Relaxed surfaces of CdTe (Pbca)

Miller indices refer to the conventional cell with roughly a = 9.3 Å, b = 8.0 Å, c = 7.6 Å. A slab's termination, or an adsorbate's site, needn't be the most stable one. Unless it was free, the lattice is the bulk crystal's, which may come from another functional.

A (100) slab (16 Cd and 16 Te atoms), relaxed in r2SCAN:
32
Lattice="7.8366 0 0 0 8.1045 0 0 0 30.6429" pbc="T T F"
Te 2.3 0.641 7.053
Te 6.218 3.411 7.053
Cd 4.889 1.135 7.894
Cd 0.971 2.917 7.894
Cd 5.21 4.725 9.305
Cd 1.292 7.431 9.305
Te 2.319 4.783 9.484
Te 6.237 7.374 9.484
Te 1.572 0.725 11.836
Te 5.49 3.328 11.836
Cd 6.546 0.705 11.968
Cd 2.627 3.347 11.968
Cd 6.545 4.774 14.011
Cd 2.627 7.383 14.011
Te 1.568 4.775 14.146
Te 5.486 7.382 14.146
Te 2.351 0.723 16.497
Te 6.269 3.33 16.497
Cd 5.21 0.721 16.632
Cd 1.292 3.331 16.632
Cd 5.209 4.757 18.675
Cd 1.291 7.399 18.675
Te 2.346 4.777 18.807
Te 6.264 7.38 18.807
Te 1.6 0.731 21.159
Te 5.518 3.321 21.159
Cd 6.545 0.673 21.337
Cd 2.627 3.379 21.337
Cd 6.866 5.188 22.749
Cd 2.947 6.969 22.749
Te 1.618 4.693 23.59
Te 5.536 7.464 23.59

A (100) slab (16 Cd and 16 Te atoms), relaxed in r2SCAN:
32
Lattice="7.8366 0 0 0 8.1045 0 0 0 30.949" pbc="T T F"
Te 2.344 4.522 7.081
Te 6.263 7.635 7.081
Cd 4.894 5.392 7.781
Cd 0.975 6.765 7.781
Te 1.615 0.66 9.716
Cd 6.565 0.728 9.652
Cd 2.646 3.324 9.652
Te 5.533 3.392 9.716
Te 1.616 4.724 11.894
Cd 6.578 4.809 11.912
Cd 2.66 7.348 11.912
Te 5.535 7.433 11.894
Te 2.435 0.688 14.381
Cd 5.299 0.755 14.383
Cd 1.381 3.297 14.383
Te 6.353 3.365 14.381
Te 2.435 4.74 16.568
Cd 5.299 4.807 16.566
Cd 1.381 7.349 16.566
Te 6.353 7.417 16.568
Cd 6.578 0.757 19.037
Cd 2.66 3.295 19.037
Te 1.616 0.672 19.055
Te 5.535 3.38 19.055
Te 1.615 4.713 21.233
Te 5.533 7.444 21.233
Cd 6.565 4.781 21.297
Cd 2.646 7.376 21.297
Cd 4.894 1.34 23.168
Cd 0.975 2.712 23.168
Te 2.344 0.469 23.868
Te 6.263 3.583 23.868

A (001) slab (16 Cd and 16 Te atoms), relaxed in r2SCAN:
32
Lattice="8.1045 0 0 0 9.3227 0 0 0 27.4764" pbc="T T F"
Te 3.28 1.261 7.256
Te 7.332 3.401 7.256
Cd 0.45 5.695 8.088
Cd 4.502 8.289 8.088
Te 3.267 5.783 8.25
Te 7.319 8.201 8.25
Cd 0.799 1.455 8.544
Cd 4.851 3.207 8.544
Cd 3.313 5.874 11.109
Cd 7.366 8.111 11.109
Te 0.722 1.234 11.407
Te 4.775 3.428 11.407
Te 0.678 5.874 12.132
Te 4.73 8.11 12.132
Cd 3.315 1.282 12.482
Cd 7.367 3.379 12.482
Cd 0.738 5.944 14.994
Cd 4.79 8.04 14.994
Te 3.375 1.213 15.345
Te 7.427 3.449 15.345
Te 3.33 5.895 16.07
Te 7.382 8.089 16.07
Cd 0.739 1.212 16.368
Cd 4.791 3.449 16.368
Cd 3.253 6.116 18.933
Cd 7.305 7.868 18.933
Te 0.785 1.122 19.227
Te 4.838 3.539 19.227
Cd 3.602 1.033 19.388
Cd 7.654 3.628 19.388
Te 0.772 5.922 20.22
Te 4.825 8.062 20.22

A (230) slab (40 Cd and 40 Te atoms), relaxed in r2SCAN:
80
Lattice="7.8366 0 0 0 32.3258 0 0 0 23.9641" pbc="T T F"
Te 5.584 4.59 7.12
Te 6.252 12.621 7.129
Te 1.59 15.564 7.107
Te 6.171 20.753 7.12
Te 5.503 28.783 7.129
Te 2.328 31.726 7.107
Te 1.556 7.6 7.177
Te 2.362 23.763 7.177
Cd 2.98 5.332 7.718
Cd 0.938 21.495 7.718
Cd 1.092 12.92 7.9
Cd 6.745 15.272 7.873
Cd 2.826 29.083 7.9
Cd 5.01 31.435 7.873
Cd 6.836 6.884 7.97
Cd 4.919 23.047 7.97
Cd 1.417 0.606 9.426
Cd 2.502 16.769 9.426
Cd 5.345 11.606 9.546
Cd 6.41 27.769 9.546
Te 6.355 0.779 9.576
Cd 2.568 8.559 9.616
Te 5.463 8.684 9.628
Te 5.4 16.942 9.576
Cd 1.35 24.722 9.616
Te 6.291 24.847 9.628
Te 2.328 3.327 9.66
Cd 5.209 3.391 9.68
Te 1.59 19.49 9.66
Cd 6.546 19.554 9.68
Te 2.461 11.454 9.77
Te 1.457 27.617 9.77
Te 6.289 12.808 11.938
Te 5.466 28.971 11.938
Cd 1.31 4.553 11.971
Te 6.27 4.69 11.962
Te 1.566 7.44 12.002
Cd 6.527 7.577 11.993
Cd 1.328 12.858 11.962
Cd 5.247 15.434 12.002
Te 2.371 15.484 12.026
Cd 2.609 20.716 11.971
Te 5.485 20.853 11.962
Te 2.352 23.603 12.002
Cd 5.228 23.74 11.993
Cd 2.59 29.021 11.962
Te 1.547 31.647 12.026
Cd 6.508 31.597 12.002
Te 5.376 0.676 14.194
Te 6.379 16.839 14.194
Te 2.373 3.446 14.336
Cd 5.269 3.571 14.348
Cd 2.627 8.739 14.284
Te 5.509 8.803 14.304
Te 1.545 19.609 14.336
Cd 6.486 19.734 14.348
Cd 1.291 24.901 14.284
Te 6.246 24.966 14.304
Cd 2.492 0.524 14.418
Te 1.481 11.35 14.388
Cd 1.427 16.687 14.418
Te 2.437 27.513 14.388
Cd 6.42 11.524 14.538
Cd 5.335 27.687 14.538
Cd 1 5.246 15.994
Cd 2.918 21.409 15.994
Cd 2.827 13.021 16.091
Cd 5.01 15.372 16.064
Cd 1.092 29.184 16.091
Cd 6.745 31.535 16.064
Cd 4.857 6.798 16.246
Cd 6.898 22.961 16.246
Te 6.28 4.53 16.787
Te 2.253 7.54 16.844
Te 2.333 15.672 16.835
Te 5.475 20.693 16.787
Te 1.665 23.703 16.844
Te 1.585 31.835 16.835
Te 5.508 12.729 16.857
Te 6.247 28.892 16.857
